Relaxed crystal structures

Mg3CdTe4 (P-4m2), relaxed in HSE06:
{"group": "P-4m2", "cell": {"a": 4.596, "c": 12.966}, "sites": [["Mg", "1a", 0, 0, 0], ["Mg", "2f", 0.5, 0.5, 0.2479], ["Cd", "1d", 0, 0, 0.5], ["Te", "2g", 0, 0.5, 0.1241], ["Te", "2g", 0, 0.5, 0.6289]]}

PbZr2O2 (I4/mmm), relaxed in HSE06:
{"group": "I4/mmm", "cell": {"a": 3.677, "c": 11.932}, "sites": [["Pb", "2a", 0, 0, 0], ["Zr", "4e", 0, 0, 0.3455], ["O", "4d", 0, 0.5, 0.25]]}

CaO3 (Aea2), relaxed in HSE06:
{"group": "Aea2", "cell": {"a": 5.764, "b": 6.05, "c": 5.61}, "sites": [["Ca", "4a", 0, 0, 0], ["O", "4a", 0, 0, 0.4661], ["O", "8b", 0.1314, 0.1418, 0.6164]]}

CaO3 (P-421m), relaxed in HSE06:
{"group": "P-42_1m", "cell": {"a": 5.173, "c": 3.266}, "sites": [["Ca", "2a", 0, 0, 0], ["O", "2c", 0, 0.5, 0.2084], ["O", "4e", 0.1653, 0.6653, 0.4397]]}

BaO3 (P-421m), relaxed in HSE06:
{"group": "P-42_1m", "cell": {"a": 5.636, "c": 3.678}, "sites": [["Ba", "2a", 0, 0, 0], ["O", "2c", 0, 0.5, 0.2518], ["O", "4e", 0.1497, 0.6497, 0.4632]]}
